Relaxed surfaces of Sc2CdN (P63/mmc)

Miller indices refer to the conventional cell with roughly a = 3.2 Å, c = 15.0 Å. A slab's termination, or an adsorbate's site, needn't be the most stable one. Unless it was free, the lattice is the bulk crystal's, which may come from another functional.

A (10-12) slab (8 Cd, 8 N and 16 Sc atoms, net moment 1 μB), relaxed in r2SCAN:
32
Lattice="3.2325 0 0 0 16.0476 0 0 0 25.3715" pbc="T T F"
Sc 0 12.147 7.57
Sc 1.616 6.581 8.434
Cd 0 9.22 8.375
N 1.616 12.935 8.696
N 0 5.203 8.828
Sc 1.616 3.729 9.237
Cd 0 1.023 9.306
Sc 0 13.874 9.942
Sc 1.616 11.248 10.11
Sc 0 5.635 10.999
Cd 1.616 8.266 11.045
N 1.616 4.137 11.389
N 0 12.124 11.367
Cd 1.616 15.961 11.702
Sc 0 2.678 11.804
Sc 1.616 12.962 12.62
Sc 0 10.343 12.751
Sc 1.616 4.579 13.568
Cd 0 7.343 13.669
N 0 3.121 13.983
N 1.616 11.181 14.004
Cd 0 15.039 14.327
Sc 1.616 1.622 14.373
Sc 0 12.057 15.261
Sc 1.616 9.43 15.43
Sc 0 3.528 16.134
Cd 1.616 6.234 16.066
N 1.616 2.054 16.544
N 0 10.37 16.675
Sc 0 0.676 16.938
Cd 1.616 14.085 16.996
Sc 1.616 11.158 17.801

A (0001) slab (2 Cd, 2 N and 4 Sc atoms, net moment 1.7 μB), relaxed in r2SCAN with the first 3 atoms held:
8
Lattice="3.2325 0 0 -1.6163 2.7994 0 0 0 27.4002" pbc="T T F"
N 0 0 11.21
Sc 1.616 0.933 12.431
Cd 0 1.866 14.97
Cd 1.616 0.933 7.492
Sc 0 1.866 9.998
Sc 1.616 0.933 17.497
N 0 0 18.744
Sc 0 1.866 19.92

A (10-10) slab (8 Cd, 8 N and 16 Sc atoms, net moment 3.4 μB), relaxed in r2SCAN:
32
Lattice="3.2325 0 0 0 15.0392 0 0 0 27.0309" pbc="T T F"
Cd 1.616 11.279 7.623
Sc 0 8.754 8.504
Sc 0 13.805 8.504
N 1.616 7.605 9.341
N 1.616 14.954 9.341
Sc 0 1.165 10.253
Sc 0 6.354 10.253
Cd 0 11.279 10.355
Cd 1.616 3.76 11.152
Sc 1.616 8.781 11.221
Sc 1.616 13.778 11.221
N 0 0.001 12.111
N 0 7.518 12.111
Sc 1.616 1.215 13.017
Sc 1.616 6.305 13.017
Cd 1.616 11.279 13.12
Cd 0 3.76 13.911
Sc 0 8.734 14.014
Sc 0 13.824 14.014
N 1.616 -0.001 14.92
N 1.616 7.521 14.92
Sc 0 1.261 15.81
Sc 0 6.259 15.81
Cd 0 11.279 15.878
Cd 1.616 3.76 16.676
Sc 1.616 8.685 16.778
Sc 1.616 13.874 16.778
N 0 0.085 17.69
N 0 7.435 17.69
Sc 1.616 1.234 18.527
Sc 1.616 6.285 18.527
Cd 0 3.76 19.408

A (10-11) slab (8 Cd, 8 N and 16 Sc atoms, net moment 2 μB), relaxed in r2SCAN with the first 13 atoms held:
32
Lattice="3.2325 0 0 1.6163 15.2975 0 0 0 26.8201" pbc="T T F"
N 3.233 13.761 11.343
Cd 1.616 9.894 11.572
Sc 3.233 7.227 12.025
Sc 1.616 14.79 12.484
N 1.616 5.856 12.719
Sc 3.233 12.219 12.954
Sc 3.233 4.485 13.413
Cd 1.616 1.818 13.866
N 1.616 13.248 14.095
Cd 3.233 9.381 14.324
Sc 1.616 6.714 14.777
Sc 3.233 14.278 15.236
N 3.233 5.343 15.471
Sc 3.233 13.244 7.615
N 1.616 14.223 8.604
Cd 3.233 10.386 8.833
Sc 1.616 7.712 9.354
Sc 3.233 15.274 9.749
N 3.233 6.422 9.989
Sc 1.616 12.701 10.224
Sc 1.616 5.024 10.673
Cd 3.233 2.33 11.134
Sc 1.616 11.728 15.772
Sc 1.616 3.945 16.131
Cd 3.233 1.312 16.527
N 3.233 12.848 16.86
Cd 1.616 8.768 16.955
Sc 3.233 6.128 17.515
Sc 1.616 13.773 17.916
N 1.616 4.747 18.199
Sc 3.233 3.465 18.806
Cd 1.616 0.821 19.198

A (20-23) slab (16 Cd, 16 N and 32 Sc atoms, net moment 3 μB), relaxed in r2SCAN with the first 31 atoms held:
64
Lattice="3.2325 0 0 1.6163 31.2289 0 0 0 27.0247" pbc="T T F"
Cd 1.616 9.107 11.261
Sc 3.233 19.548 11.27
Sc 1.616 29.895 11.252
N 3.233 12.979 11.373
Sc 3.233 6.411 11.477
Cd 1.616 16.852 11.486
Sc 3.233 27.293 11.494
N 1.616 4.984 12.047
Sc 3.233 3.557 12.618
Sc 1.616 13.904 12.6
Cd 3.233 24.345 12.609
N 1.616 28.217 12.722
Cd 1.616 0.861 12.834
Sc 3.233 11.302 12.843
Sc 1.616 21.649 12.825
N 3.233 20.222 13.396
Sc 3.233 29.142 13.949
Cd 3.233 8.354 13.957
Sc 1.616 18.795 13.966
N 1.616 12.227 14.07
Sc 1.616 5.658 14.173
Cd 3.233 16.099 14.182
Sc 1.616 26.54 14.191
N 3.233 4.231 14.744
Sc 1.616 2.804 15.314
Sc 3.233 13.151 15.297
Cd 1.616 23.592 15.306
N 3.233 27.465 15.418
Cd 3.233 0.108 15.53
Sc 1.616 10.549 15.539
Sc 3.233 20.896 15.521
Sc 3.233 12.802 7.611
Cd 3.233 9.858 8.572
N 1.616 13.685 8.685
Sc 1.616 7.159 8.856
Sc 1.616 28.051 8.942
N 3.233 5.816 9.364
Sc 1.616 4.377 9.925
Sc 3.233 14.63 9.919
Cd 1.616 25.079 9.924
N 3.233 28.889 10.025
Sc 1.616 12.026 10.165
Sc 3.233 22.357 10.207
Cd 3.233 1.715 10.273
N 1.616 21.013 10.725
N 1.616 19.473 16.086
Cd 1.616 7.51 16.522
Sc 3.233 18.017 16.621
Sc 1.616 28.421 16.61
N 3.233 11.564 16.759
Cd 1.616 15.353 16.784
Sc 3.233 4.845 16.863
Sc 3.233 25.818 16.952
N 1.616 3.411 17.425
Sc 3.233 2.069 17.939
Sc 1.616 12.363 17.9
Cd 3.233 22.748 17.867
N 1.616 26.847 18.133
Sc 1.616 20.065 18.196
Cd 3.233 30.615 18.194
N 3.233 18.627 18.754
Sc 1.616 17.294 19.239
Sc 3.233 27.712 19.201
Cd 3.233 14.61 19.373

A (20-21) slab (16 Cd, 16 N and 32 Sc atoms, net moment 5.4 μB), relaxed in r2SCAN with the first 28 atoms held:
64
Lattice="3.2325 0 0 1.6163 30.2084 0 0 0 27.9049" pbc="T T F"
Sc 1.616 28.301 11.631
Cd 1.616 10.626 11.86
N 3.233 21.943 11.977
Cd 3.233 3.052 12.093
Sc 1.616 15.585 12.322
Sc 3.233 8.011 12.554
N 3.233 29.43 12.673
Sc 1.616 20.641 12.793
Sc 3.233 13.067 13.025
Cd 1.616 25.6 13.254
N 1.616 6.709 13.37
Cd 3.233 18.026 13.486
Sc 3.233 0.351 13.716
Sc 3.233 22.985 13.948
N 1.616 14.196 14.067
Sc 3.233 5.407 14.186
Sc 3.233 28.042 14.418
Cd 3.233 10.366 14.648
N 1.616 21.683 14.764
Cd 1.616 2.792 14.88
Sc 3.233 15.325 15.109
Sc 1.616 7.752 15.342
N 1.616 29.171 15.461
Sc 3.233 20.381 15.58
Sc 1.616 12.808 15.812
Cd 3.233 25.341 16.041
N 3.233 6.45 16.158
Cd 1.616 17.767 16.274
Sc 3.233 13.611 7.617
Cd 1.616 26.115 7.88
N 1.616 14.675 8.51
Sc 3.233 23.493 8.49
Sc 3.233 28.586 8.945
Cd 3.233 10.878 9.091
N 1.616 22.271 9.22
Sc 3.233 15.825 9.558
Sc 1.616 8.257 9.849
N 1.616 29.65 9.891
Sc 3.233 20.946 10.023
Sc 1.616 13.305 10.264
N 3.233 7.028 10.598
Cd 3.233 25.865 10.557
Cd 1.616 18.297 10.72
Sc 1.616 0.588 10.936
Sc 1.616 23.274 11.192
N 3.233 14.47 11.286
Sc 1.616 5.699 11.404
Sc 1.616 0.117 16.48
Sc 1.616 22.703 16.726
N 3.233 14.027 16.836
Sc 1.616 5.116 16.94
Sc 1.616 27.82 17.193
Cd 1.616 9.986 17.326
N 3.233 21.383 17.543
Cd 3.233 2.532 17.582
Sc 1.616 15.017 17.817
Sc 3.233 7.408 18.127
N 3.233 28.971 18.229
Sc 1.616 20.165 18.28
N 1.616 6.095 18.932
Cd 3.233 17.516 18.91
Sc 1.616 30.03 19.177
Sc 3.233 4.87 19.651
Cd 1.616 2.263 20.284

A (10-13) slab (10 Cd, 10 N and 20 Sc atoms, net moment 0.6 μB), relaxed in r2SCAN with the first 15 atoms held:
40
Lattice="3.2325 0 0 1.6163 17.2253 0 0 0 27.5282" pbc="T T F"
Sc 3.233 3.991 12.338
Sc 1.616 9.79 12.37
Cd 3.233 15.503 12.354
N 1.616 2.471 12.558
Sc 3.233 12.377 12.746
Sc 3.233 0.95 12.777
Cd 1.616 6.663 12.762
N 3.233 10.401 13.78
Sc 1.616 2.627 14.783
Sc 3.233 8.425 14.814
Cd 1.616 14.138 14.798
N 3.233 1.106 15.002
Cd 3.233 5.298 15.206
Sc 1.616 11.012 15.19
Sc 3.233 16.81 15.222
Sc 3.233 6.679 7.547
Sc 1.616 12.398 7.605
Cd 1.616 0.971 7.745
N 1.616 5.247 7.716
Sc 3.233 3.737 7.934
Cd 1.616 9.347 7.917
N 3.233 12.984 8.849
Sc 1.616 5.373 9.931
Sc 3.233 11.102 9.957
Cd 1.616 16.881 9.973
N 3.233 3.844 10.123
Sc 1.616 13.722 10.234
Sc 1.616 2.347 10.345
Cd 3.233 7.99 10.362
N 1.616 11.765 11.345
N 1.616 9.043 16.233
Sc 3.233 1.22 17.203
Cd 3.233 12.808 17.203
Sc 1.616 7.08 17.286
N 3.233 16.92 17.415
Cd 1.616 3.895 17.496
Sc 3.233 9.705 17.607
Sc 1.616 15.494 17.6
N 3.233 7.788 18.683
Sc 1.616 8.28 19.961

A (1 0 -1 12) slab (18 Cd, 18 N and 36 Sc atoms, net moment 9.8 μB), relaxed in r2SCAN with the first 32 atoms held:
72
Lattice="3.2325 0 0 0 36.8061 0 0 0 27.453" pbc="T T F"
N 1.616 3.59 11.644
N 1.616 21.993 11.644
Sc 1.616 5.792 11.996
Cd 1.616 30.343 12.025
Sc 1.616 18.087 12.055
Cd 0 11.088 12.407
Sc 0 23.344 12.377
Sc 0 35.639 12.436
N 0 1.035 12.788
N 0 19.438 12.788
Sc 0 3.237 13.14
Sc 0 15.532 13.199
Cd 0 27.788 13.169
Sc 1.616 20.789 13.521
Cd 1.616 8.533 13.551
Sc 1.616 33.084 13.58
N 1.616 16.883 13.932
N 1.616 35.286 13.932
Sc 1.616 0.682 14.284
Sc 1.616 12.977 14.343
Cd 1.616 25.233 14.313
Cd 0 5.978 14.695
Sc 0 18.233 14.665
Sc 0 30.529 14.724
N 0 14.328 15.076
N 0 32.731 15.076
Sc 0 34.933 15.427
Sc 0 10.422 15.487
Cd 0 22.678 15.457
Cd 1.616 3.423 15.838
Sc 1.616 15.678 15.809
Sc 1.616 27.974 15.868
Sc 1.616 28.378 7.635
Cd 1.616 3.472 7.689
Cd 0 21.11 8.014
N 0 29.709 8.303
Sc 0 25.808 8.634
Cd 0 1.085 8.697
Sc 1.616 6.396 9.042
Cd 1.616 18.677 9.03
Sc 1.616 30.976 9.016
N 1.616 27.12 9.368
Sc 1.616 23.199 9.774
Cd 1.616 35.384 9.774
Sc 0 3.935 10.181
Cd 0 16.22 10.166
Sc 0 28.472 10.18
N 0 6.144 10.495
N 0 24.555 10.476
Cd 0 32.96 10.832
Sc 0 8.309 10.852
Sc 0 20.642 10.934
Sc 1.616 25.887 11.24
Sc 1.616 1.394 11.316
Cd 1.616 13.659 11.303
N 1.616 30.178 16.214
N 1.616 11.776 16.25
Cd 1.616 20.132 16.502
Sc 1.616 7.913 16.607
Sc 1.616 32.371 16.551
Cd 0 1.044 16.816
Sc 0 13.092 16.942
Sc 0 25.407 17.049
N 0 9.175 17.325
N 0 27.639 17.368
Sc 0 29.843 17.689
Sc 1.616 10.519 17.999
Sc 1.616 22.709 18.433
N 1.616 25.186 18.56
Sc 1.616 27.327 18.843
N 0 22.93 19.559
Sc 0 24.797 20.019

A (10-18) slab (14 Cd, 14 N and 28 Sc atoms, net moment 3.9 μB), relaxed in r2SCAN:
56
Lattice="3.2325 0 0 0 26.9766 0 0 0 25.3044" pbc="T T F"
Sc 0 5.12 7.539
Cd 0 0.431 7.644
Sc 1.616 21.98 7.903
N 1.616 6.562 7.965
Sc 1.616 17.97 8.12
Sc 0 7.931 8.446
N 1.616 20.028 8.363
Cd 0 12.181 8.776
Sc 1.616 2.767 9.009
Cd 1.616 25.162 8.969
N 0 4.194 9.471
Sc 0 15.484 9.523
N 0 17.746 9.596
Sc 0 19.98 9.71
Sc 1.616 5.675 10.027
Cd 1.616 10.068 10.096
Cd 0 22.981 10.487
Sc 0 0.401 10.614
N 1.616 1.866 11.072
Sc 1.616 13.132 11.136
N 1.616 15.362 11.055
Sc 1.616 17.561 11.146
Cd 0 7.888 11.539
Sc 0 3.314 11.564
Sc 1.616 25.059 12.179
Cd 1.616 20.534 12.273
Sc 0 15.246 12.608
Sc 0 10.818 12.696
N 0 13.032 12.652
N 0 26.521 12.652
Cd 1.616 5.531 13.032
Sc 1.616 1.006 13.125
Sc 0 22.751 13.741
Cd 0 18.176 13.766
Sc 1.616 8.504 14.158
N 1.616 10.702 14.25
Sc 1.616 12.932 14.168
N 1.616 24.198 14.233
Sc 0 25.664 14.69
Cd 0 3.083 14.817
Cd 1.616 15.996 15.208
Sc 1.616 20.39 15.278
Sc 0 6.084 15.594
N 0 8.319 15.708
Sc 0 10.581 15.782
N 0 21.871 15.833
Cd 1.616 0.902 16.335
Sc 1.616 23.297 16.296
Cd 0 13.883 16.529
N 1.616 6.036 16.941
Sc 0 18.134 16.858
Sc 1.616 8.094 17.185
N 1.616 19.502 17.339
Sc 1.616 4.084 17.401
Cd 0 25.633 17.661
Sc 0 20.945 17.765

A (1 0 -1 12) slab (18 Cd, 18 N and 36 Sc atoms, net moment 9.3 μB), relaxed in r2SCAN with the first 32 atoms held:
72
Lattice="3.2325 0 0 0 36.8061 0 0 0 27.453" pbc="T T F"
N 1.616 3.59 11.644
N 1.616 21.993 11.644
Sc 1.616 5.792 11.996
Cd 1.616 30.343 12.025
Sc 1.616 18.087 12.055
Cd 0 11.088 12.407
Sc 0 23.344 12.377
Sc 0 35.639 12.436
N 0 1.035 12.788
N 0 19.438 12.788
Sc 0 3.237 13.14
Sc 0 15.532 13.199
Cd 0 27.788 13.169
Sc 1.616 20.789 13.521
Cd 1.616 8.533 13.551
Sc 1.616 33.084 13.58
N 1.616 16.883 13.932
N 1.616 35.286 13.932
Sc 1.616 0.682 14.284
Sc 1.616 12.977 14.343
Cd 1.616 25.233 14.313
Cd 0 5.978 14.695
Sc 0 18.233 14.665
Sc 0 30.529 14.724
N 0 14.328 15.076
N 0 32.731 15.076
Sc 0 34.933 15.427
Sc 0 10.422 15.487
Cd 0 22.678 15.457
Cd 1.616 3.423 15.838
Sc 1.616 15.678 15.809
Sc 1.616 27.974 15.868
Sc 1.616 28.385 7.637
Cd 1.616 3.348 7.714
Sc 0 8.919 7.915
Cd 0 21.106 8.022
N 0 29.717 8.303
Sc 0 25.814 8.635
Cd 0 0.992 8.72
Sc 1.616 6.389 8.981
Cd 1.616 18.673 9.03
Sc 1.616 30.983 9.015
N 1.616 8.562 9.244
N 1.616 27.125 9.371
Sc 1.616 23.2 9.779
Cd 1.616 35.333 9.778
Sc 0 3.917 10.19
Cd 0 16.211 10.166
Sc 0 28.478 10.179
N 0 6.132 10.483
N 0 24.556 10.475
Sc 0 8.334 10.789
Cd 0 32.948 10.848
Sc 0 20.641 10.942
Sc 1.616 25.889 11.239
Sc 1.616 1.391 11.323
Cd 1.616 13.659 11.295
N 1.616 30.188 16.223
N 1.616 11.776 16.256
Cd 1.616 20.248 16.452
Sc 1.616 32.372 16.544
Sc 1.616 7.914 16.598
Cd 0 1.043 16.816
Sc 0 13.092 16.94
Sc 0 25.413 17.052
N 0 9.175 17.324
N 0 27.641 17.376
Sc 0 29.837 17.685
Sc 1.616 10.515 17.999
N 1.616 25.175 18.604
Sc 1.616 27.325 18.848
Sc 0 24.803 19.924

A (1 0 -1 11) slab (18 Cd, 18 N and 36 Sc atoms, net moment 9.5 μB), relaxed in r2SCAN with the first 40 atoms held:
72
Lattice="3.2325 0 0 1.6163 34.2701 0 0 0 29.4083" pbc="T T F"
Sc 3.233 31.165 11.779
Sc 3.233 2.159 11.925
N 3.233 16.662 11.852
Sc 3.233 18.874 12.13
Cd 1.616 24.181 12.364
N 1.616 32.539 12.466
Cd 3.233 6.627 12.569
Sc 1.616 11.934 12.803
Sc 1.616 28.649 13.007
N 1.616 14.146 13.081
Sc 3.233 33.913 13.154
Sc 1.616 16.359 13.359
Cd 3.233 21.666 13.593
N 3.233 30.024 13.695
Cd 1.616 4.111 13.797
Sc 3.233 9.418 14.031
Sc 3.233 26.134 14.236
N 3.233 11.631 14.309
Sc 1.616 31.398 14.382
Sc 3.233 13.844 14.587
Cd 1.616 19.15 14.821
N 1.616 27.508 14.923
Cd 3.233 1.596 15.026
Sc 1.616 6.903 15.26
N 1.616 9.115 15.538
Sc 1.616 23.618 15.465
Sc 3.233 28.882 15.611
Sc 1.616 11.328 15.816
Cd 3.233 16.635 16.05
N 3.233 24.993 16.152
Cd 3.233 33.351 16.254
Sc 3.233 4.387 16.488
Sc 3.233 21.103 16.693
N 3.233 6.6 16.766
Sc 1.616 26.367 16.839
Sc 3.233 8.813 17.044
Cd 1.616 14.119 17.278
N 1.616 22.477 17.381
Cd 1.616 30.835 17.483
Sc 1.616 1.872 17.717
Cd 1.616 34.061 7.647
Sc 3.233 4.501 8.218
Cd 3.233 31.642 8.738
N 1.616 5.863 8.841
Sc 1.616 1.969 9.325
Sc 3.233 7.153 9.502
Cd 1.616 29.223 9.925
N 3.233 3.322 9.999
Cd 3.233 11.301 10.34
Sc 1.616 16.995 10.416
Sc 1.616 33.691 10.574
Sc 1.616 4.7 10.765
N 1.616 18.82 10.955
N 1.616 0.802 11.24
Cd 3.233 26.761 11.165
Cd 1.616 9.031 11.385
Sc 3.233 14.437 11.586
Sc 1.616 18.648 17.911
N 1.616 4.091 18.006
Sc 3.233 23.82 18.055
Sc 1.616 6.301 18.267
N 3.233 19.931 18.583
Cd 3.233 28.311 18.729
Sc 1.616 33.616 18.922
N 3.233 1.586 19.235
Sc 1.616 21.314 19.205
Sc 3.233 3.783 19.478
Cd 1.616 25.909 19.771
Sc 3.233 31.15 20.126
N 3.233 33.335 20.405
Sc 1.616 1.232 20.723
Sc 1.616 33.046 21.887
